Relaxed structures: R-3m CuAlO2(01-12) on R-3m Cs2O(10-14)

4 cells of CuAlO2(01-12) on 2 of Cs2O(10-14), with [4-3-11] along [20-2-1]; the film is strained by +2.6% and −2.6% in the plane and +0.4% along its normal. The learned potential PET-MAD placed the film on the substrate, for up to three pairs of terminations. DFT then relaxed up to 6 Å on each side of the interface, with the rest of the substrate held and the rest of the film rigid, and the same atoms of each slab alone.

The interface (32 Al, 28 Cs, 32 Cu and 78 O atoms), relaxed in r2SCAN+rVV10:
170
Lattice="0 8.0178 0 -8.3093 0 0 0 0 51.2" pbc="T T F"
Cs -6.251 0.737 6.718
Cs -2.096 0.737 6.718
Cs -6.241 4.386 7.025
Cs -2.086 4.386 7.025
O -4.178 2.345 7.393
O -0.023 2.345 7.393
O -6.236 5.192 9.743
O -2.081 5.192 9.743
Cs -4.16 7.126 9.816
Cs -0.005 7.126 9.816
Cs -8.308 3.229 9.976
Cs -4.153 3.229 9.976
Cs -6.232 5.491 12.635
Cs -2.077 5.491 12.635
Cs -6.232 1.339 12.742
Cs -2.077 1.339 12.742
O -4.155 7.424 12.689
O 0 7.424 12.689
Cs -4.155 7.644 15.518
Cs 0 7.644 15.518
O -6.232 1.559 15.572
O -2.077 1.559 15.572
Cs -4.155 3.492 15.625
Cs 0 3.492 15.625
Cs -6.232 1.779 18.401
Cs -2.077 1.779 18.401
O -4.155 3.712 18.454
O 0 3.712 18.454
Cs -6.232 5.645 18.508
Cs -2.077 5.645 18.508
Cs -0.008 7.781 21.014
Cs -8.3 3.999 21.322
Cs -4.145 3.958 21.305
O -2.223 5.947 21.345
O -6.125 5.927 21.451
Cs -4.191 7.79 21.465
O -8.253 0.79 23.41
Cs -2.011 6.545 24.245
Cs -1.937 2.23 24.325
Cs -6.136 2.359 24.345
Cs -6.443 6.741 24.29
O -4.147 0.539 25.318
O -1.75 0.231 26.81
O -8.044 2.243 26.816
O -5.988 4.219 26.802
O -3.894 6.16 26.797
Al -3.67 0.042 26.938
Cu -6.808 0.974 27.412
Cu -4.647 3.05 27.396
Cu -2.62 5.004 27.439
Cu -0.517 7.04 27.442
Al -1.415 1.857 27.51
Al -7.664 3.895 27.494
Al -5.543 5.876 27.479
O -3.316 1.839 27.837
O -7.523 5.774 27.848
O -5.496 7.752 27.825
O -1.269 3.791 27.858
O -3.303 7.67 29.183
O -1.189 1.654 29.285
O -7.446 3.655 29.276
O -5.374 5.632 29.265
Al -3.057 1.418 29.696
Al -7.211 5.485 29.749
Cu -2.024 6.481 29.719
Al -5.08 7.476 29.692
Cu -8.213 0.451 29.791
Cu -6.153 2.452 29.778
Al -0.987 3.48 29.756
Cu -4.077 4.443 29.783
O -4.866 1.255 30.263
O -2.785 3.248 30.271
O -0.724 5.281 30.267
O -6.926 7.265 30.268
O -2.705 1.1 31.566
O -0.625 3.114 31.576
O -6.864 5.11 31.573
O -4.779 7.115 31.564
Al -4.527 0.903 32.104
Cu -7.642 1.907 32.105
Al -2.45 2.908 32.104
Cu -5.564 3.911 32.105
Al -0.372 4.912 32.104
Cu -3.487 5.915 32.105
Al -6.604 6.917 32.104
Cu -1.41 7.92 32.105
O -6.362 0.699 32.637
O -4.285 2.704 32.637
O -2.207 4.708 32.637
O -0.13 6.712 32.637
O -4.213 0.57 33.939
O -2.136 2.574 33.939
O -0.059 4.579 33.939
O -6.291 6.583 33.939
Al -6.048 0.367 34.472
Cu -0.854 1.37 34.472
Al -3.971 2.371 34.472
Cu -7.086 3.374 34.472
Al -1.894 4.376 34.472
Cu -5.008 5.379 34.472
Al -8.126 6.38 34.472
Cu -2.931 7.383 34.472
O -7.883 0.163 35.005
O -5.806 2.167 35.005
O -3.729 4.171 35.005
O -1.651 6.176 35.005
O -5.734 0.033 36.307
O -3.657 2.038 36.307
O -1.58 4.042 36.307
O -7.812 6.046 36.307
Cu -2.375 0.833 36.84
Al -5.492 1.835 36.84
Cu -0.298 2.838 36.84
Al -3.415 3.839 36.84
Cu -6.529 4.842 36.84
Al -1.337 5.843 36.84
Cu -4.452 6.847 36.84
Al -7.569 7.848 36.84
O -7.327 1.63 37.373
O -5.25 3.635 37.373
O -3.173 5.639 37.373
O -1.095 7.644 37.373
O -5.178 1.501 38.675
O -3.101 3.505 38.675
O -1.024 5.51 38.675
O -7.256 7.514 38.675
Cu -3.896 0.297 39.208
Al -7.013 1.298 39.208
Cu -1.819 2.301 39.208
Al -4.936 3.302 39.208
Cu -8.051 4.306 39.208
Al -2.859 5.307 39.208
Cu -5.973 6.31 39.208
Al -0.781 7.311 39.208
O -0.527 1.097 39.741
O -6.759 3.102 39.741
O -4.682 5.106 39.741
O -2.604 7.111 39.741
O -6.682 0.952 41.044
O -4.605 2.957 41.044
O -2.527 4.961 41.044
O -0.45 6.965 41.044
Al -0.188 0.743 41.585
Cu -3.313 1.764 41.551
Al -6.42 2.748 41.585
Cu -1.236 3.769 41.551
Al -4.342 4.752 41.585
Cu -7.468 5.773 41.551
Al -2.265 6.756 41.585
Cu -5.391 7.778 41.551
O -2.024 0.559 42.056
O -8.256 2.564 42.056
O -6.179 4.568 42.056
O -4.102 6.573 42.056
O -8.208 0.446 43.486
O -6.13 2.451 43.486
O -4.053 4.455 43.486
O -1.976 6.46 43.486
Al -1.841 0.349 43.88
Cu -4.814 1.227 43.949
Al -8.073 2.354 43.88
Cu -2.737 3.232 43.949
Al -5.996 4.358 43.88
Cu -0.659 5.236 43.949
Al -3.919 6.363 43.88
Cu -6.891 7.24 43.949
O -3.53 0.015 44.476
O -1.453 2.02 44.476
O -7.685 4.024 44.476
O -5.608 6.029 44.476

The strained slab of R-3m CuAlO2(01-12) alone (32 Al, 32 Cu and 64 O atoms), relaxed in r2SCAN+rVV10:
128
Lattice="0 8.0178 0 -8.3093 0 0 0 0 30.72" pbc="T T F"
O -1.793 0.194 6.543
O -8.025 2.198 6.543
O -5.948 4.202 6.543
O -3.87 6.207 6.543
Cu -6.744 0.99 7.085
Al -1.403 1.861 7.141
Cu -4.666 2.995 7.085
Al -7.635 3.866 7.141
Cu -2.589 4.999 7.085
Al -5.558 5.87 7.141
Cu -0.511 7.004 7.085
Al -3.48 7.875 7.141
O -3.348 1.767 7.53
O -1.271 3.772 7.53
O -7.503 5.776 7.53
O -5.425 7.781 7.53
O -1.215 1.649 8.954
O -7.447 3.654 8.954
O -5.37 5.658 8.954
O -3.293 7.663 8.954
Al -3.053 1.466 9.429
Al -0.975 3.47 9.429
Al -7.207 5.475 9.429
Al -5.13 7.479 9.429
Cu -8.232 0.45 9.467
Cu -6.155 2.454 9.468
Cu -4.077 4.459 9.468
Cu -2 6.463 9.468
O -4.864 1.257 9.967
O -2.787 3.261 9.967
O -0.71 5.266 9.967
O -6.942 7.27 9.967
O -2.707 1.107 11.269
O -0.63 3.111 11.269
O -6.862 5.116 11.269
O -4.785 7.12 11.269
Al -4.53 0.907 11.807
Cu -7.644 1.91 11.807
Al -2.452 2.912 11.807
Cu -5.567 3.915 11.807
Al -0.375 4.916 11.807
Cu -3.49 5.919 11.807
Al -6.607 6.92 11.807
Cu -1.413 7.924 11.807
O -6.365 0.703 12.34
O -4.287 2.707 12.34
O -2.21 4.712 12.34
O -0.133 6.716 12.34
O -4.216 0.573 13.642
O -2.139 2.578 13.642
O -0.061 4.582 13.642
O -6.293 6.587 13.642
Al -6.051 0.37 14.175
Cu -0.856 1.374 14.175
Al -3.974 2.375 14.175
Cu -7.088 3.378 14.175
Al -1.896 4.379 14.175
Cu -5.011 5.383 14.175
Al -8.128 6.384 14.175
Cu -2.934 7.387 14.175
O -7.886 0.166 14.708
O -5.809 2.171 14.708
O -3.731 4.175 14.708
O -1.654 6.18 14.708
O -5.737 0.037 16.009
O -3.66 2.041 16.009
O -1.583 4.046 16.009
O -7.815 6.05 16.009
Cu -2.378 0.837 16.543
Al -5.495 1.838 16.543
Cu -0.3 2.842 16.543
Al -3.417 3.843 16.543
Cu -6.532 4.846 16.543
Al -1.34 5.847 16.543
Cu -4.455 6.851 16.543
Al -7.572 7.852 16.543
O -7.33 1.634 17.076
O -5.253 3.639 17.076
O -3.175 5.643 17.076
O -1.098 7.647 17.076
O -5.181 1.505 18.377
O -3.104 3.509 18.377
O -1.026 5.514 18.377
O -7.258 7.518 18.377
Cu -3.899 0.301 18.911
Al -7.016 1.302 18.91
Cu -1.821 2.305 18.911
Al -4.939 3.306 18.91
Cu -8.053 4.309 18.911
Al -2.861 5.311 18.91
Cu -5.976 6.314 18.911
Al -0.784 7.315 18.91
O -0.53 1.101 19.443
O -6.762 3.106 19.443
O -4.684 5.11 19.443
O -2.607 7.115 19.443
O -6.685 0.956 20.747
O -4.607 2.96 20.747
O -2.53 4.965 20.747
O -0.453 6.969 20.747
Al -0.191 0.747 21.288
Cu -3.316 1.768 21.254
Al -6.423 2.752 21.288
Cu -1.239 3.773 21.254
Al -4.345 4.756 21.288
Cu -7.471 5.777 21.254
Al -2.268 6.76 21.288
Cu -5.394 7.782 21.254
O -2.027 0.563 21.759
O -8.259 2.568 21.759
O -6.182 4.572 21.759
O -4.104 6.576 21.759
O -8.21 0.45 23.189
O -6.133 2.455 23.189
O -4.056 4.459 23.189
O -1.978 6.464 23.189
Al -1.844 0.353 23.583
Al -8.076 2.358 23.583
Al -5.999 4.362 23.583
Al -3.921 6.367 23.583
Cu -4.817 1.231 23.652
Cu -2.74 3.235 23.652
Cu -0.662 5.24 23.652
Cu -6.894 7.244 23.652
O -3.533 0.019 24.178
O -1.456 2.023 24.178
O -7.688 4.028 24.178
O -5.61 6.032 24.178
